Relaxed structures: amorphous Al0.7B0.3O0.6N0.6 on GaN

The learned potential PET-MAD made the insulator by melting and quenching. DFT then relaxed each cell, the stacks only partly.

A cell of the glass alone (42 Al, 18 B, 36 N and 36 O atoms), relaxed in r2SCAN:
132
Lattice="11.3854 0.0273 -0.1144 0.0273 11.7986 -0.0389 -0.1144 -0.0389 11.9015" pbc="T T T"
N 11.407 10.253 -0.056
Al 4.819 2.32 0.12
N 4.581 4.147 0.055
B 5.551 5.23 0.107
O 7.821 7.667 0.494
O 1.296 5.066 0.582
B 10.241 10.032 0.601
O 8.557 5.095 0.839
B 1.543 3.664 0.91
N 5.682 6.164 1.115
N 2.273 8.99 1.075
Al 0.47 1.283 1.294
O 10.982 7.254 1.27
Al 9.37 7.815 1.377
Al 3.684 0.317 1.478
N 9.397 9.659 1.526
N 7.655 1.301 1.643
O 4.687 8.778 1.611
Al 1.076 10.182 1.734
O 4.738 1.754 1.753
B 3.342 8.408 1.771
N 1.859 0.089 1.853
N 0.904 2.973 1.902
Al 0.256 5.74 1.853
Al 6.85 7.323 2.044
B 9.003 5.47 2.069
B 5.516 9.736 2.154
B 8.78 0.857 2.426
N 10.249 1.33 2.358
N 5.09 11.103 2.445
O 6.773 9.235 2.461
Al 6.117 0.991 2.603
N 10.192 4.809 2.582
Al 4.658 6.173 2.574
O 3.187 7.246 2.636
N 8.532 6.71 2.749
Al 10.789 3.06 2.789
O 4.126 4.611 3.094
Al 8.349 9.993 3.054
B 1.755 11.694 3.293
O 1.187 5.506 3.418
N 8.59 11.721 3.454
N 0.576 10.795 3.592
O 5.864 6.824 3.687
Al 10.351 0.1 3.934
O 5.71 1.942 4.084
Al 2.684 4.854 4.129
Al 4.145 10.802 4.09
N 2.76 0.257 4.18
Al 11.057 5.184 4.175
O 3.638 9.203 4.179
Al 5.015 3.607 4.316
Al 8.819 7.224 4.52
Al 2.82 7.739 4.483
N 8.916 9.022 4.468
O 11.18 3.486 4.605
O 3.225 3.334 4.886
O 10.264 6.273 5.196
O 10.558 1.052 5.401
N 3.041 6.118 5.383
Al 6.083 6.293 5.446
O 1.385 8.397 5.381
Al 0.771 10.072 5.365
N 6.012 4.435 5.572
O 4.779 11.388 5.626
Al 5.413 1.206 5.651
B 9.302 9.612 5.7
Al 2.928 0.357 5.984
Al 10.431 2.686 6.007
N 7.861 6.635 6.024
N 10.49 10.363 6.034
B 3.288 3.132 6.28
O 9.041 3.815 6.347
N 3.83 1.84 6.638
Al 9.285 5.634 6.588
N 5.526 7.794 6.596
Al 7.149 3.517 6.714
B 2.61 5.551 6.682
N 1.602 11.198 6.743
N 6.57 1.759 6.856
O 8.609 9.281 6.919
Al 11.207 0.227 6.991
N 2.847 4.163 7.143
Al 1.705 7.964 7.106
Al 7.296 8.021 7.141
B 4.429 8.355 7.106
O -0.054 2.081 7.54
O 1.879 6.312 7.548
N 3.276 8.864 7.569
O 8.359 0.347 7.789
B 7.117 0.856 7.848
O 0.301 8.628 7.945
Al 10.166 9.754 7.885
N 10.332 6.027 8.039
Al 4.863 1.404 8.213
Al 2.582 10.441 8.216
O 3.751 -0.012 8.645
N 7.452 3.787 8.626
B 10.94 5.095 8.744
N 10.698 11.375 8.758
O 6.294 0.636 8.923
Al 2.924 3.555 8.87
O 7.418 7.809 8.86
B 8.571 3.163 9.037
Al 11.092 7.507 9.055
O 4.642 2.971 9.164
Al 9.171 0.546 9.309
Al 0.045 2.497 9.281
O 9.663 8.583 9.267
N 9.567 2.4 9.454
B 8.584 7.684 9.503
N 1.987 2.022 9.554
N 0.298 4.329 9.673
Al 6.156 3.614 9.915
Al 2.888 0.3 10.142
N 1.938 10.484 10.053
O 2.875 4.845 10.23
O 8.901 6.646 10.323
Al 0.288 11.313 10.448
N 0.957 7.341 10.467
Al 1.269 5.594 10.693
O 8.605 0.215 10.91
O 6.357 5.143 10.897
B 1.59 2.103 10.955
O 6.326 2.315 11.192
Al 1.481 8.933 11.226
N 0.51 1.221 11.327
B 3.241 4.064 11.34
Al 7.762 6.105 11.508
O 3.849 0.674 11.582
Al 7.619 1.268 11.773
N 2.302 3.03 11.817

A cell of the glass alone (42 Al, 18 B, 36 N and 36 O atoms), relaxed in r2SCAN:
132
Lattice="11.8188 0.0269 -0.1364 0.0269 11.3492 -0.2448 -0.1364 -0.2448 11.3938" pbc="T T T"
O 7.933 5.12 -0.172
O 8.231 8.111 -0.239
N 4.775 4.382 0.069
N 5.395 9.466 0.076
O 10.224 10.343 0.052
Al 3.484 0.035 0.177
Al 8.963 6.434 0.165
B 10.417 0.541 0.322
N 0.182 0.651 0.328
B 0.696 3.313 0.306
Al 6.685 4.117 0.359
Al 0.572 10.202 0.351
Al 6.748 8.231 0.695
O 3.847 1.684 0.792
N 2.522 10.189 0.913
Al 2.688 2.956 1.292
O 4.035 6.704 1.315
Al 3.434 8.459 1.375
N 0.844 2.967 1.657
Al 4.662 5.168 1.749
O 10.207 0.767 1.874
N 9.241 6.473 1.964
O 0.08 9.97 2.105
Al 0.052 1.417 2.204
N 6.419 4.596 2.212
N 8.815 9.073 2.174
Al 10.126 10.39 2.247
N 6.761 7.679 2.487
O 2.001 8.177 2.459
B 9.479 7.751 2.589
Al 1.789 9.982 2.618
N 3.659 3.911 2.693
Al 7.649 5.947 2.7
B 7.663 8.792 2.961
O 4.428 8.935 3.008
Al 5.412 3.432 3.268
B 2.687 4.556 3.614
Al 1.814 7.284 3.915
N 10.086 7.856 3.892
O 2.976 5.928 3.984
O 0.305 6.413 3.987
Al 5.702 8.057 4.005
N 2.855 10.498 4.024
N 0.481 0.974 4.056
N 1.553 4.003 4.116
B 4.033 9.772 4.09
O 9.948 10.55 4.054
O 5.872 2.024 4.154
B 10.846 6.739 4.248
N 7.374 9.283 4.329
O 7.675 5.766 4.588
Al 1.14 2.482 4.853
O 5.898 4.184 4.882
B 6.283 5.548 4.894
N 5.336 6.534 4.954
Al 11.013 0.261 5.098
Al 9.258 9.127 5.087
B 6.245 2.809 5.224
Al 0.389 4.917 5.197
O 10.487 5.735 5.171
N 5.039 9.558 5.237
B 6.466 10.013 5.167
Al 1.821 0.124 5.352
O 2.113 8.106 5.406
Al 3.616 6.113 5.729
O 11.743 3.278 5.795
O 2.41 1.704 5.904
Al 8.884 6.124 5.923
N 0.501 10.686 6.133
O 6.922 10.986 6.059
O 10.033 1.034 6.413
O 3.63 4.27 6.426
N 6.705 2.465 6.454
N 1.63 5.612 6.49
N 8.971 7.815 6.471
Al 1.434 9.117 6.69
B 2.33 4.448 6.924
Al 4.406 8.991 6.939
N 9.547 10.093 7.003
Al 8.539 0.257 7.092
O 8.702 4.813 7.121
Al 6.089 0.961 7.257
Al 3.414 2.433 7.306
N 4.112 7.21 7.253
O 2.917 9.891 7.349
O 4.342 0.841 7.486
B 9.295 8.742 7.481
Al 11.117 -0.091 7.665
Al 0.119 3.033 7.675
N 1.898 3.446 7.861
Al 7.512 3.095 7.971
B 9.687 4.408 7.972
Al 0.662 6.112 7.953
N 11.081 4.749 8.105
B 4.212 6.337 8.209
N 0.816 8.013 8.186
O 5.175 9.77 8.387
N 7.515 1.163 8.466
Al 3.737 11.045 8.486
N 11.585 1.601 8.664
O 6.323 4.12 8.748
O 9.196 3.35 8.773
B 5.007 4.049 8.945
N 9.473 8.442 8.933
O -0.057 10.264 8.915
N 4.158 2.884 9.109
N 4.154 5.302 9.07
B 0.281 9.002 9.13
Al 2.515 3.97 9.549
B 9.843 7.299 9.513
N 1.344 5.642 9.732
Al 10.268 2.293 9.822
O 2.406 0.05 9.949
Al 1.756 7.421 9.916
Al 11.457 5.068 9.955
Al 5.83 10.148 9.995
Al 0.952 1.057 10.194
O 7.506 10.509 10.239
O 4.762 0.229 10.304
Al 7.733 0.984 10.305
N 10.211 6.325 10.327
O 0.531 8.624 10.5
Al 8.838 9.343 10.477
N 3.376 7.67 10.593
N 9.428 1.12 10.846
Al 4.72 2.173 10.764
O 5.663 6.989 10.837
B 4.712 8.063 10.811
N 1.742 2.86 10.858
O 11.179 3.56 10.871
Al 4.242 5.896 10.867
O 6.522 2.147 11.12

A cell of the glass alone (42 Al, 18 B, 36 N and 36 O atoms), relaxed in r2SCAN:
132
Lattice="11.5723 -0.1376 -0.415 -0.1376 11.532 -0.1375 -0.415 -0.1375 11.4863" pbc="T T T"
N 8.669 8.285 -0.265
B 9.977 8.433 -0.335
B 8.369 3.981 -0.146
N 11.316 8.598 -0.097
B 0.489 9.979 -0.133
N 4.586 10.689 0.005
Al 1.899 2.698 0.087
N 0.814 5.465 0.185
Al 4.186 0.965 0.267
O 9.585 4.345 0.253
O 7.215 4.41 0.347
O 1.744 10.069 0.345
O 2.772 7.415 0.398
Al 6.441 10.495 0.414
O 7.461 0.571 0.546
Al 3.792 5.637 0.743
Al 0.987 7.259 0.676
Al 6.362 5.753 0.938
Al 3.202 10.299 1.232
Al 8.174 8.299 1.603
N 1.895 3.055 1.789
O 6.645 9.452 1.863
B 7.375 0.887 1.958
O 7.359 6.785 2.001
N 3.566 0.527 2.074
Al 1.424 4.746 2.125
Al 11.311 9.032 2.081
N 5.32 5.195 2.34
N 2.983 5.732 2.336
O 6.23 1.418 2.357
N 9.536 9.107 2.446
N 0.803 7.62 2.526
O 8.425 0.445 2.713
N 3.52 9.223 2.758
Al 2.455 1.804 2.875
Al 2.657 7.471 2.971
B 4.088 5.074 3.077
N 0.621 10.622 3.2
Al 5.389 9.277 3.262
Al 4.922 0.867 3.395
Al 6.556 6.034 3.464
O 9.739 6.169 3.51
Al 9.043 10.478 3.453
Al -0.14 6.588 3.831
Al 2.285 10.232 3.831
B 0.203 0.286 3.933
N 9.986 3.134 3.852
N 0.795 4.994 3.858
O 10.434 0.174 4.037
N 1 1.496 4.065
Al 9.126 1.626 4.054
O 5.771 7.645 4.107
O 5.536 10.921 4.07
N 3.784 2.056 4.337
Al 9.262 4.727 4.317
N 3.906 4.585 4.413
O 7.39 4.746 4.42
Al 0.182 3.34 4.521
N 2.92 7.159 4.793
N 7.57 1.668 4.989
B 4.309 3.319 4.951
O 8.081 10.235 4.959
Al 2.234 5.266 5.125
N 0.181 7.778 5.291
Al 6.961 0.052 5.512
Al 2.133 1.84 5.469
Al 4.622 7.199 5.48
Al 7.012 3.258 5.558
B 10.683 7.891 5.568
N 2.394 10.081 5.619
Al 1.879 8.284 5.807
N 1.377 3.378 5.998
O 9.564 4.92 6.068
N 5.131 3.189 6.185
O 5.581 6.045 6.463
N 9.832 8.318 6.529
Al 8.533 9.83 6.733
B 2.684 10.991 6.708
O 5.039 8.415 6.81
O 5.615 0.374 6.883
N 2.726 0.923 6.871
B 8.509 5.093 6.854
N 1.899 5.482 6.969
Al 4.432 1.681 7.105
B 1.462 4.129 7.241
N 7.818 -0.072 7.349
N 7.544 4.036 7.251
O 8.164 6.386 7.269
Al 5.681 4.539 7.444
O 2.465 7.811 7.425
O 9.887 10.894 7.407
Al 6.43 7.314 7.477
B 8.877 7.568 7.642
B 9.128 0.462 7.724
B 10.733 8.332 7.824
B 6.61 0.389 7.889
B 2.184 6.485 7.926
N 7.805 8.586 7.922
Al 3.751 8.933 7.901
O 3.135 10.521 7.915
N 9.515 1.708 8.153
O 0.202 9.267 8.415
Al 2.163 1.697 8.627
Al 11.159 2.417 8.636
Al 8.546 3.159 8.595
N 1.219 3.539 8.601
O 10.003 7.505 8.619
O 0.582 0.954 8.75
O 3.859 2.269 8.675
Al -0.257 10.926 8.878
O 6.372 0.971 9.067
O 9.998 4.072 9.053
N 5.133 4.6 9.181
N 6.117 6.915 9.208
N 2.235 6.361 9.32
Al 7.12 8.36 9.707
O 3.818 8.812 9.694
B 5.379 5.869 9.791
Al 4.23 3.311 10.039
Al 1.488 4.876 9.983
N 6.058 9.716 10.235
O 11.018 10.591 10.158
O 7.792 2.843 10.299
Al 3.307 7.291 10.418
B 4.669 9.717 10.371
O 2.443 1.389 10.699
Al 6.589 1.57 10.652
Al 10.556 4.135 10.728
O -0.088 2.736 10.849
O 2.819 4.052 11.032
O 4.967 2.066 11.165
N 4.718 6.207 11.152

A cell of the glass alone (42 Al, 18 B, 36 N and 36 O atoms), relaxed in r2SCAN:
132
Lattice="11.3952 -0.1558 -0.152 -0.1558 11.5581 0.0894 -0.152 0.0894 11.7934" pbc="T T T"
O 6.978 7.308 0.047
N 11.203 4.702 0.337
N 9.418 7.149 0.365
O 4.668 5.426 0.494
B 8.201 7.799 0.548
Al 1.737 5.115 0.602
O 0.617 8.484 0.681
N 4.513 8.593 0.791
O 10.971 11.02 0.811
O 5.561 11.246 0.758
Al 1.05 10.216 0.858
Al 3.963 10.293 0.915
N 8.881 0.442 1.099
Al 7.238 10.701 1.067
O 6.681 4.511 1.259
B 5.758 5.574 1.428
N 7.891 8.976 1.422
Al 10.792 7.467 1.588
Al 6.007 8.166 1.689
B 10.018 11.416 1.683
B 10.707 4.741 1.782
Al 5.472 0.405 2.346
O 6.497 1.919 2.306
O 9.955 3.696 2.254
O 2.408 4.859 2.303
N 5.859 6.489 2.438
N 11.032 5.89 2.527
O 1.552 10.102 2.59
N 3.661 11.311 2.605
Al 8.003 0.992 2.688
Al 6.3 3.603 2.813
B 3.44 4.302 2.777
Al 9.082 9.404 2.885
N 6.862 11.024 2.972
N 10.616 8.434 3.119
N 10.074 11.062 3.144
B 2.445 11.046 3.228
N 4.511 3.672 3.255
O 5.838 8.84 3.612
Al 9.098 3.545 3.753
O 7.475 4.099 3.939
Al 0.192 10.108 3.856
O 8.891 1.768 3.951
B 6.678 9.984 4.007
Al 10.941 6.788 4.075
Al 5.628 7.097 4.101
O 8.068 9.329 4.319
N 1.647 11.445 4.447
Al 10.137 0.655 4.58
B 1.524 1.332 4.701
O 2.544 2.208 4.762
Al 4.126 2.778 4.856
N 4.264 6.412 5.048
N 0.229 1.778 5.051
O 7.001 6.822 5.296
O 6.388 10.648 5.322
O 5.277 1.641 5.416
N 9.914 4.018 5.359
O 9.733 7.271 5.437
N 0.892 6.862 5.527
Al 8.207 8.057 5.467
Al 2.701 7.157 5.592
O 0.141 9.643 5.71
O 2.759 8.921 5.908
O 3.849 4.147 6.008
B 4.482 5.444 6.066
Al 1.804 10.539 6.099
Al 5.378 0.121 6.165
Al -0.006 3.196 6.164
B 8.966 4.074 6.242
N 9.601 0.002 6.31
Al 11.12 7.881 6.391
Al 7.718 10.898 6.549
O 3.71 10.825 6.551
Al 6.973 5.804 6.711
B 3.832 9.424 6.663
B 1.121 6.134 6.906
O 7.807 9.089 6.94
N 0.909 4.526 7.071
N 7.974 4.138 7.188
Al 2.712 4.485 7.341
N 5.291 5.565 7.331
N 2.637 6.334 7.295
N 4.69 8.654 7.434
B 9.708 1.084 7.461
O 10.725 2.204 7.497
Al 10.82 10.548 7.495
O 1.146 11.011 7.642
O 8.396 1.694 7.672
B 7.53 2.76 7.758
O 8.191 6.602 7.801
N 6.298 11.223 7.797
N 0.142 6.738 7.961
N 10.394 8.731 8.042
Al 6.143 9.413 8.137
Al 4.124 7.038 8.17
Al 8.619 8.255 8.314
N 6.339 2.688 8.471
O 10.328 0.245 8.576
Al -0.044 5.013 8.66
O 3.48 3.824 8.789
Al 5.354 4.243 8.806
Al 8.264 5.147 8.866
B -0.186 7.782 8.914
Al 6.346 0.912 9.091
Al -0.047 1.821 9.321
O 7.133 8.465 9.316
N 9.84 4.964 9.643
O 1.712 1.538 9.708
O 0.588 3.712 9.693
N 6.755 5.219 9.878
N 4.501 7.087 9.913
N 4.516 1.013 9.986
Al 2.263 3.258 10.005
Al 2.826 0.3 10.246
Al 6.262 7.042 10.223
N -0.075 7.64 10.314
O 7.458 0.582 10.39
O 10.314 1.908 10.606
B 4.808 2.102 10.669
Al 10.156 3.637 10.967
Al 10.223 6.229 11.002
Al 8.704 1.393 11.241
N 5.128 3.332 11.158
O 8.371 3.183 11.403
Al 6.866 4.076 11.361
B 0.899 7.718 11.389
Al 3.692 7.362 11.534
N 2.726 3.954 11.588
N 1.956 6.828 11.635
N 2.325 10.761 11.64
B 4.075 4.253 11.697

A cell of the glass alone (42 Al, 18 B, 36 N and 36 O atoms), relaxed in r2SCAN:
132
Lattice="11.2857 0.084 -0.1527 0.084 11.235 -0.295 -0.1527 -0.295 11.4592" pbc="T T T"
N 0.342 5.114 -0.127
Al 4.277 8.651 -0.121
N 7.298 5.99 -0.03
Al 10.504 10.543 -0.05
N 1.059 10.538 0.123
N 4.988 10.467 0.062
B 8.6 1.636 0.331
O 0.622 2.4 0.42
Al 1.712 0.981 0.522
Al 1.63 6.284 0.53
B 5.585 3.058 0.602
N 5.278 4.48 0.57
O 7.575 0.713 0.697
B 10.585 5.082 0.695
N 9.859 6.294 0.827
B 10.665 2.591 0.891
N 9.888 1.371 1
O 0.732 7.773 1.045
O 10.21 3.832 1.259
Al 1.574 9.269 1.446
Al 8.159 6.099 1.511
N 10.003 9.808 1.541
N 3.196 0.915 1.589
N 3.483 8.675 1.565
Al 10.152 7.958 1.741
Al 4.21 10.455 1.812
N 5.905 2.599 1.906
N 2.445 5.627 2.005
Al 6.836 1.042 2.287
Al 9.65 0.241 2.528
O 8.392 7.556 2.509
Al 5.681 4.467 2.641
Al 3.572 7.084 2.581
Al 4.347 1.837 2.681
O 7.545 4.914 2.658
N 5.373 0.252 3.077
B 1.854 5.793 3.272
O 4.979 6.188 3.29
O 10.93 7.863 3.436
N 1.22 9.491 3.378
N 8.138 0.74 3.481
B 1.015 8.086 3.552
N 4.123 3.256 3.805
N 2.112 7.21 3.8
O 4.013 10.056 3.852
B 5.231 10.709 3.966
N 10.72 0.505 4.079
Al 10.698 9.796 4.071
Al 8.078 4.548 4.314
Al 8.383 7.568 4.25
N 0.916 2.447 4.377
N 1.389 5.001 4.414
Al 7.734 10.791 4.546
B 0.744 1.056 4.586
O 9.368 3.295 4.585
Al 2.451 3.433 4.563
Al 2.46 10.077 4.603
Al 11.153 3.887 4.73
N 6.216 4.236 4.709
O 9.275 5.951 4.722
Al 9.274 1.502 4.757
B 5.177 3.237 4.841
N 8.849 9.296 4.752
O 6.082 10.468 4.965
Al 5.464 6.002 5.076
O 1.798 0.416 5.194
O 6.969 7.016 5.32
Al 1.979 6.455 5.515
O 5.058 2.227 5.849
O 3.878 6.765 5.8
O 11.023 9.938 5.975
O 2.611 9.151 6.147
N 8.512 0.584 6.209
Al 10.415 6.149 6.163
O 0.484 7.255 6.236
N 3.083 3.47 6.42
Al 9.286 10.093 6.447
N 11.129 4.468 6.528
B 3.891 2.238 6.585
Al 0.957 8.887 6.871
Al 7.392 7.591 7.06
O 2.313 5.736 7.216
B 3.725 6.298 7.207
O 9.077 6.562 7.233
O 5.917 8.575 7.161
Al 4.136 8.791 7.192
N 4.884 5.274 7.345
Al 7.845 1.685 7.541
Al 1.571 4.109 7.454
B 3.937 4.186 7.482
N 3.518 1.391 7.671
N 8.365 9.161 7.848
B 4.032 0.208 8.003
O 7.097 3.208 8.067
Al 10.5 3.619 8.076
O 3.555 7.389 8.145
Al 6.513 10.052 8.131
N 4.548 10.302 8.139
B 8.505 5.782 8.247
O 9.4 2.304 8.278
N 7.095 6.212 8.38
O 6.864 0.586 8.515
B 5.828 5.418 8.523
O 1.229 9.12 8.524
O 3.457 3.802 8.703
N 0.908 3.084 8.876
N 9.327 4.899 9.066
Al 2.576 2.11 9.189
B 9.001 8.955 9.192
Al 2.038 7.27 9.344
Al 8.256 3.349 9.379
O 0.36 6.795 9.477
N 5.386 5.062 9.799
O 9.687 9.94 9.829
O 8.851 7.7 9.895
Al 1.811 10.019 9.898
O 6.694 10.261 9.94
Al 10.305 6.196 10.215
Al 7.138 6.998 10.179
N 2.434 0.529 10.264
Al 6.786 0.869 10.335
O 2.741 8.579 10.328
Al 3.787 4.503 10.483
O 2.704 5.984 10.627
N 8.065 2.182 10.745
Al 1.016 3.389 10.701
N 5.796 8.108 10.654
B 5.869 9.509 10.753
O 2.73 3.095 10.851
O 5.238 1.759 10.973
B 5.998 4.996 11.102
Al 3.965 0.51 11.343

A cell of the glass alone (42 Al, 18 B, 36 N and 36 O atoms), relaxed in r2SCAN:
132
Lattice="11.386 -0.0631 0.2463 -0.0631 11.5168 -0.0265 0.2463 -0.0265 11.506" pbc="T T T"
B 0.017 0.266 0.186
N 2.997 9.439 0.408
O 4.138 4.362 0.621
Al 5.116 5.927 0.665
N 3.73 7.125 0.791
O 11.344 1.503 0.908
B 3.963 8.569 1.105
Al 10.221 7.789 1.201
O 10.593 10.826 1.169
O 3.194 0.388 1.339
Al 8.973 10 1.317
N 0.789 7.598 1.353
O 7.341 3.219 1.501
O 7.685 11.248 1.455
Al 4.671 1.408 1.603
O 0.108 3.783 1.558
Al 0.93 5.427 1.672
B 3.651 4.064 1.959
O 9.783 6.236 1.95
B 8.237 2.885 2.339
N 4.521 9.041 2.314
Al 3.144 10.336 2.253
O 5.328 5.8 2.373
N 2.621 4.91 2.531
B 1.351 8.274 2.567
N 5.79 0.505 2.747
Al 11.005 2.247 2.667
N 4.01 2.887 2.713
Al 3.593 6.613 2.719
N 9.673 9.029 2.738
B 7.091 0.031 2.812
N 1.331 9.696 2.93
Al 11.038 10.324 2.897
N 9.186 2.434 3.129
B 10.206 6.165 3.221
N 0.116 5.802 3.406
N 11.054 0.511 3.614
N 2.1 7.434 3.555
O 6.887 7.63 3.667
Al 2.338 3.529 3.8
Al 6.021 6.056 3.944
Al 8.568 8.161 3.929
Al 5.366 8.649 3.855
O 3.364 11.052 3.858
N 7.836 11.272 3.961
N 0.692 2.654 4.104
B 1.098 6.58 4.094
Al 9.272 0.913 4.204
B 0.667 1.135 4.297
O 9.439 6.638 4.303
Al 5.015 0.104 4.391
Al 4.974 3.067 4.404
O 4.485 7.096 4.355
Al 1.961 10.385 4.681
N 6.168 4.478 4.775
O 3.375 3.911 5.198
N 5.481 9.957 5.18
N 1.378 0.482 5.304
N 5.102 1.559 5.418
O 1.017 6.607 5.483
O 8.271 8.878 5.509
Al 7.266 10.364 5.459
Al 10.65 6.056 5.61
Al 2.888 7.415 5.665
Al 10.862 2.815 5.813
O 9.674 1.42 5.874
O 10.124 4.388 5.94
N 2.426 9.288 6.127
B 6.289 4.369 6.203
B 3.882 4.622 6.329
N 10.627 10.092 6.64
N 3.514 5.918 6.69
Al 4.301 9.632 6.68
Al 9.444 8.718 6.819
Al 1.56 1.198 6.932
N 5.069 3.922 6.982
O 7.362 4.676 6.973
N 9.722 6.803 7.027
O 4.539 7.96 7.008
Al 4.74 2.058 7.079
O 0.304 2.48 7.124
O 7.798 10.92 7.088
Al 9.645 0.047 7.16
Al 9.003 5.062 7.236
Al 0.818 9.668 7.199
B 4.456 6.684 7.528
O 2.963 1.984 7.601
N 4.97 10.704 8.023
O 1.24 11.303 8.094
O 0.441 8.287 8.281
Al 6.734 10.528 8.523
O 9.731 4.17 8.559
N 5.272 6.265 8.618
O 9.202 8.873 8.604
N 9.678 1.042 8.74
Al 10.572 2.613 8.758
Al 5.37 4.445 8.779
Al 10.007 7.303 8.801
B 4.484 0.168 8.874
N 5.117 1.54 8.941
O 3.716 3.984 9.338
B 0.816 7.387 9.321
Al 3.308 2.178 9.379
Al 6.513 7.217 9.421
O 6.755 8.928 9.447
B 1.735 11.403 9.411
O 8.249 6.604 9.458
N 3.227 0.188 9.628
B 8.789 0.808 9.778
O 2.035 7.523 9.878
N 6.352 3.453 10.018
N 11.117 6.462 9.961
N 7.85 11.14 9.961
Al 8.446 9.323 10.11
B 5.761 2.153 10.155
Al 10.35 4.857 10.158
O 11.232 3.283 10.279
B 8.011 5.873 10.649
N 1.077 11.308 10.654
O 8.552 1.717 10.894
O 2.438 2.601 10.903
Al 3.082 4.297 10.898
N 8.795 4.851 11.118
O 6.689 6.318 11.085
Al 7.763 3.361 11.181
Al 2.88 11.089 11.324
N 5.746 1.412 11.437
Al 7.285 0.492 11.527
Al 0.827 3.121 11.467
O 1.627 4.998 11.453
Al 2.373 7.796 11.528
N 9.258 8.683 11.571
